Relaxed surfaces of ThAl4C4 (I4/m)

Miller indices refer to the conventional cell with roughly a = 8.2 Å, c = 3.3 Å. A slab's termination, or an adsorbate's site, needn't be the most stable one. Unless it was free, the lattice is the bulk crystal's, which may come from another functional.

A (130) slab (16 Al, 16 C and 4 Th atoms), relaxed in r2SCAN+rVV10:
36
Lattice="3.3281 0 0 1.6641 12.9806 0 0 0 24.7314" pbc="T T F"
Al 3.328 0.798 7.871
Al 3.328 4.671 8.133
C 3.328 2.731 8.242
C 1.664 5.782 8.38
C 1.664 9.805 8.473
C 1.664 0.049 8.593
Th 3.328 7.904 8.671
Al 3.328 11.012 8.701
Al 1.664 2.333 9.145
Al 1.664 5.712 10.412
Al 1.664 9.804 10.579
C 1.664 7.811 10.819
C 3.328 10.91 10.92
Th 3.328 0.026 11.013
C 1.664 2.146 11.125
C 3.328 5.235 11.442
Al 3.328 3.254 11.527
Al 3.328 7.3 11.832
Al 3.328 10.873 12.9
Al 1.664 1.939 13.204
C 3.328 12.938 13.289
C 3.328 3.047 13.607
Th 1.664 5.166 13.718
C 3.328 7.263 13.811
C 1.664 10.362 13.913
Al 1.664 8.369 14.153
Al 1.664 12.461 14.319
Al 3.328 2.859 15.586
Al 3.328 7.161 16.031
C 3.328 5.143 16.139
Th 3.328 10.269 16.061
C 1.664 8.367 16.258
C 1.664 12.391 16.351
C 1.664 2.462 16.489
Al 1.664 0.522 16.599
Al 1.664 4.394 16.861

A (120) slab (48 Al, 48 C and 12 Th atoms), relaxed in r2SCAN+rVV10:
108
Lattice="6.6563 0 0 0 18.3574 0 0 0 26.6381" pbc="T T F"
Al 3.328 3.961 7.938
Al 0 4.209 7.975
C 1.763 5.137 8.096
C 4.894 5.137 8.096
Th 3.328 6.968 8.076
Al 3.328 0.181 8.24
Al 0 0.281 8.151
C 3.328 2.101 8.256
C 0 2.239 8.251
C 1.632 17.967 9.031
C 5.025 17.967 9.031
Al 1.66 1.985 9.207
Al 4.996 1.985 9.207
C 0 14.773 9.374
C 3.328 14.786 9.365
Al 1.659 16.008 9.429
Al 4.997 16.008 9.429
Al 1.659 9.665 9.843
Al 4.997 9.665 9.843
C 0 10.766 9.921
C 3.328 10.787 9.861
Th 1.661 12.955 9.858
Th 4.995 12.955 9.858
Al 1.613 5.559 10.025
Al 5.043 5.559 10.025
C 1.73 7.712 10.017
C 4.926 7.712 10.017
Al 0 7.417 11.027
C 0 5.248 11.143
C 3.328 5.277 11.123
C 1.664 2.131 11.196
C 4.993 2.131 11.196
Al 3.328 7.396 11.176
Th 0 18.328 11.298
Th 3.328 0.048 11.467
Al 0 3.274 11.475
Al 3.328 3.298 11.454
Al 0 15.11 11.467
Al 3.328 15.122 11.451
C 1.662 16.25 11.626
C 4.994 16.25 11.626
Al 0 11.04 11.927
Al 3.328 11.052 11.889
C 0 13.176 11.979
C 3.328 13.181 11.97
C 0 7.692 13.037
C 1.678 10.75 12.986
C 4.978 10.75 12.986
C 3.328 7.684 13.116
Al 1.663 12.837 13.06
Al 4.994 12.837 13.06
Al 1.655 2.211 13.294
Al 5.001 2.211 13.294
Th 1.657 5.507 13.319
Th 5 5.507 13.319
Al 1.655 8.804 13.344
Al 5.001 8.804 13.344
C 3.328 3.33 13.522
C 0 3.323 13.601
Al 1.663 16.534 13.578
Al 4.994 16.534 13.578
C 1.678 0.264 13.653
C 4.978 0.264 13.653
C 0 16.195 14.659
C 3.328 16.19 14.668
Al 0 18.332 14.711
Al 3.328 18.32 14.749
C 1.662 13.122 15.012
C 4.994 13.122 15.012
Al 0 7.741 15.163
Al 3.328 7.716 15.184
Th 3.328 10.966 15.171
Al 3.328 14.25 15.187
Al 0 14.262 15.171
Th 0 11.044 15.34
C 1.664 8.883 15.442
C 4.993 8.883 15.442
Al 3.328 3.619 15.462
C 3.328 5.738 15.515
C 0 5.766 15.495
Al 0 3.598 15.611
C 1.73 3.303 16.621
C 4.926 3.303 16.621
Al 1.613 5.456 16.614
Al 5.043 5.456 16.614
C 0 0.248 16.717
C 3.328 0.227 16.777
Al 1.659 1.349 16.795
Al 4.997 1.349 16.795
Th 1.661 16.416 16.78
Th 4.995 16.416 16.78
Al 1.659 13.364 17.209
Al 4.997 13.364 17.209
C 0 14.599 17.264
C 3.328 14.586 17.273
Al 1.66 9.029 17.431
Al 4.996 9.029 17.431
C 1.632 11.404 17.607
C 5.025 11.404 17.607
C 0 8.775 18.387
C 3.328 8.914 18.382
Al 3.328 10.833 18.398
C 1.763 5.877 18.542
C 4.894 5.877 18.542
Al 0 10.733 18.487
Th 3.328 4.046 18.562
Al 0 6.805 18.663
Al 3.328 7.053 18.7

A (110) slab (24 Al, 24 C and 6 Th atoms), relaxed in r2SCAN+rVV10:
54
Lattice="6.0389 0 0 -1.8342 6.3986 0 0 0 33.0353" pbc="T T F"
Th 3.919 6.295 8.216
C 3.614 0.931 8.768
C 2.622 4.302 8.843
Al 2.268 2.373 9
Al 1.141 5.513 9.093
C 0.497 1.794 9.743
C -0.566 5.103 9.807
Al 4.564 1.362 10.475
Al 3.653 4.451 10.525
Al 0.08 3.469 10.819
Al 1.012 0.306 10.98
C 4.217 2.919 11.642
C 3.294 6.154 11.619
Al 2.537 2.456 12.585
C 0.982 3.741 12.623
Al 1.629 5.659 12.576
C 1.909 0.543 12.702
Th 5.55 1.7 13.596
Th -1.384 4.897 13.63
C 3.216 2.654 14.563
Al 1.662 3.937 14.645
C 2.303 5.848 14.556
Al 2.583 0.74 14.664
C 0.915 0.256 15.605
C -0.004 3.459 15.594
Al 4.12 2.919 16.298
Al 3.207 6.119 16.291
Al 0.543 1.88 16.737
Al -0.378 5.078 16.744
C 4.667 1.34 17.441
C 3.749 4.543 17.43
Al 3.001 0.862 18.39
Al 2.081 4.059 18.371
C 1.448 2.145 18.473
C 0.526 5.349 18.48
Th -0.887 3.099 19.44
Th 4.213 6.301 19.406
C 2.755 4.256 20.333
C 3.681 1.058 20.412
Al 2.126 2.343 20.45
Al 1.2 5.539 20.459
C 0.446 1.88 21.393
C -0.465 5.044 21.416
Al 3.651 4.492 22.056
Al 4.583 1.33 22.217
Al 1.011 0.348 22.51
Al 0.099 3.437 22.561
C 3.395 6.094 23.228
C 4.166 3.005 23.293
Al 1.688 5.685 23.942
Al 2.395 2.426 24.035
C 2.042 0.497 24.192
C 1.049 3.867 24.267
Th -1.09 4.902 24.819
